Relaxed structures from a DFT study of Al on Si's site next to interstitial Cr in Si (Fd-3m)

They can include metastable forms, forms that only their symmetry keeps from distorting, and reference structures, such as a clean host or a free molecule. Many lattices were held, and may come from another functional. Learned potentials proposed many of the starting structures, and made any amorphous part.

A supercell with the defect (1 Al, 1 Cr and 215 Si atoms, net moment 5 μB), relaxed in HSE06:
217
Lattice="16.3327 0 0 0 0 16.3327 0 -16.3327 0" pbc="T T T"
Si 0.68 -15.652 0.684
Si 6.125 -15.653 0.681
Si 11.558 -15.657 0.691
Si 3.402 -12.93 0.684
Si 8.849 -12.93 0.686
Si 14.289 -12.93 0.687
Si 0.68 -10.206 0.687
Si 6.133 -10.206 0.689
Si 11.567 -10.208 0.682
Si 3.407 -7.476 0.691
Si 8.847 -7.486 0.681
Si 14.29 -7.485 0.682
Si 0.68 -4.766 0.685
Si 6.127 -4.763 0.679
Si 11.568 -4.764 0.681
Si 3.403 -2.043 0.68
Si 8.846 -2.044 0.679
Si 14.288 -2.05 0.688
Si 4.765 -14.292 2.042
Si 10.207 -14.291 2.042
Si 15.652 -14.292 2.044
Si 2.042 -11.569 2.045
Si 7.488 -11.569 2.046
Si 12.928 -11.567 2.044
Si 4.766 -8.847 2.044
Si 10.207 -8.846 2.042
Si 15.651 -8.844 2.044
Si 2.041 -6.124 2.041
Si 7.486 -6.125 2.041
Si 12.93 -6.123 2.042
Si 4.766 -3.404 2.039
Si 10.208 -3.403 2.041
Si 15.653 -3.405 2.045
Si 2.043 -0.682 2.042
Si 7.487 -0.682 2.039
Si 12.93 -0.682 2.043
Si 3.404 -15.654 3.404
Si 8.855 -15.656 3.394
Si 14.291 -15.654 3.404
Si 0.681 -12.931 3.405
Si 6.125 -12.931 3.404
Si 11.564 -12.93 3.4
Si 3.404 -10.208 3.404
Si 8.846 -10.208 3.404
Si 14.29 -10.208 3.403
Si 0.68 -7.481 3.4
Si 6.127 -7.487 3.404
Si 11.568 -7.486 3.402
Si 3.406 -4.773 3.394
Si 8.847 -4.764 3.402
Si 14.29 -4.763 3.403
Si 0.68 -2.042 3.404
Si 6.127 -2.044 3.399
Si 11.57 -2.044 3.404
Si 7.504 -14.292 4.745
Si 2.043 -3.421 4.744
Si 2.043 -14.292 4.765
Si 12.922 -14.292 4.755
Si 4.761 -11.572 4.768
Si 10.204 -11.569 4.761
Si 15.651 -11.568 4.762
Si 2.042 -8.838 4.755
Si 7.485 -8.849 4.764
Si 12.929 -8.846 4.761
Si 4.766 -6.127 4.762
Si 10.208 -6.125 4.763
Si 15.653 -6.12 4.761
Si 7.487 -3.404 4.762
Si 12.932 -3.402 4.764
Si 4.768 -0.684 4.758
Si 10.21 -0.682 4.762
Si 15.655 -0.677 4.767
Si 6.154 -15.654 6.096
Si 11.569 -15.653 6.124
Si 0.683 -15.65 6.131
Si 3.399 -12.934 6.131
Si 8.845 -12.931 6.125
Si 14.282 -12.936 6.111
Si 0.686 -10.2 6.111
Si 6.123 -10.21 6.127
Si 11.561 -10.206 6.117
Si 3.403 -7.486 6.124
Si 8.846 -7.487 6.123
Si 14.288 -7.478 6.117
Si 0.68 -4.763 6.125
Si 6.127 -4.768 6.122
Si 11.57 -4.763 6.123
Si 3.404 -2.072 6.095
Si 8.85 -2.044 6.122
Si 14.293 -2.04 6.126
Si 4.803 -14.3 7.446
Si 2.052 -0.721 7.445
Si 10.207 -14.292 7.484
Si 15.64 -14.279 7.479
Si 2.03 -11.557 7.479
Si 7.481 -11.572 7.489
Si 12.915 -11.575 7.468
Si 4.763 -8.848 7.487
Si 10.205 -8.847 7.484
Si 15.659 -8.832 7.468
Si 2.043 -6.123 7.484
Si 7.487 -6.127 7.484
Si 12.93 -6.122 7.483
Si 4.768 -3.408 7.481
Si 10.21 -3.404 7.484
Si 15.656 -3.398 7.488
Si 7.491 -0.684 7.481
Si 12.931 -0.679 7.487
Si 3.521 -15.772 8.729
Si 8.846 -15.654 8.846
Si 14.296 -15.653 8.846
Si 0.648 -12.899 8.819
Si 11.565 -12.93 8.847
Si 3.403 -10.214 8.846
Si 8.845 -10.208 8.845
Si 14.23 -10.147 8.8
Si 0.68 -7.482 8.847
Si 6.125 -7.487 8.846
Si 11.558 -7.476 8.842
Si 3.404 -4.763 8.845
Si 8.856 -4.773 8.843
Si 14.291 -4.763 8.845
Si 6.155 -2.072 8.845
Si 0.684 -2.036 8.849
Si 11.569 -2.043 8.846
Si 6.118 -12.934 8.85
Al 2.16 -14.406 10.091
Si 15.573 -11.488 10.14
Si 7.485 -14.292 10.207
Si 12.928 -14.297 10.201
Si 4.77 -11.557 10.219
Si 10.205 -11.569 10.207
Si 2.048 -8.845 10.201
Si 7.494 -8.838 10.207
Si 12.907 -8.823 10.214
Si 4.766 -6.123 10.206
Si 10.208 -6.124 10.208
Si 15.653 -6.121 10.207
Si 2.043 -3.401 10.206
Si 7.505 -3.421 10.207
Si 12.923 -3.41 10.207
Si 4.804 -0.721 10.198
Si 10.207 -0.682 10.206
Si 15.641 -0.686 10.218
Cr 0.707 -12.955 11.541
Si 0.648 -15.68 11.602
Si 11.565 -15.652 11.569
Si 6.118 -15.65 11.566
Si 3.431 -12.898 11.602
Si 8.845 -12.931 11.569
Si 14.269 -12.927 11.572
Si 0.677 -10.185 11.572
Si 6.138 -10.2 11.563
Si 11.562 -10.206 11.569
Si 3.403 -7.482 11.569
Si 8.849 -7.481 11.569
Si 14.289 -7.479 11.569
Si 0.681 -4.762 11.568
Si 6.125 -4.763 11.569
Si 11.564 -4.766 11.569
Si 14.284 -2.055 11.563
Si 3.4 -2.036 11.566
Si 8.846 -2.042 11.569
Si 4.771 -14.279 12.942
Si 10.205 -14.291 12.93
Si 7.488 -11.568 12.931
Si 12.924 -11.562 12.936
Si 4.781 -8.832 12.923
Si 10.205 -8.844 12.932
Si 15.645 -8.84 12.937
Si 2.043 -6.121 12.929
Si 7.488 -6.12 12.929
Si 12.928 -6.122 12.931
Si 4.761 -3.398 12.926
Si 10.204 -3.405 12.929
Si 15.652 -3.403 12.93
Si 2.031 -0.686 12.941
Si 7.482 -0.677 12.926
Si 12.916 -0.697 12.923
Si 15.573 -14.358 13.009
Si 2.109 -11.489 13.008
Si 3.404 -15.653 14.286
Si 8.846 -15.654 14.291
Si 0.677 -12.928 14.314
Si 6.139 -12.936 14.3
Si 11.562 -12.93 14.293
Si 8.847 -10.208 14.292
Si 14.287 -10.204 14.295
Si 0.68 -7.479 14.293
Si 6.133 -7.479 14.294
Si 11.568 -7.485 14.292
Si 3.404 -4.763 14.291
Si 8.846 -4.763 14.292
Si 14.291 -4.763 14.291
Si 0.686 -2.055 14.299
Si 6.123 -2.04 14.289
Si 11.561 -2.05 14.294
Si 14.23 -15.698 14.352
Si 3.449 -10.148 14.351
Si 7.485 -3.402 15.65
Si 2.048 -14.297 15.654
Si 7.495 -14.292 15.66
Si 12.907 -14.285 15.675
Si 4.781 -11.575 15.667
Si 10.206 -11.567 15.654
Si 15.646 -11.562 15.658
Si 2.036 -8.823 15.675
Si 7.488 -8.846 15.653
Si 12.927 -8.843 15.655
Si 4.766 -6.122 15.651
Si 10.207 -6.123 15.652
Si 15.651 -6.122 15.654
Si 2.042 -3.41 15.659
Si 12.93 -3.405 15.652
Si 4.763 -0.679 15.651
Si 10.206 -0.682 15.652
Si 15.66 -0.697 15.666
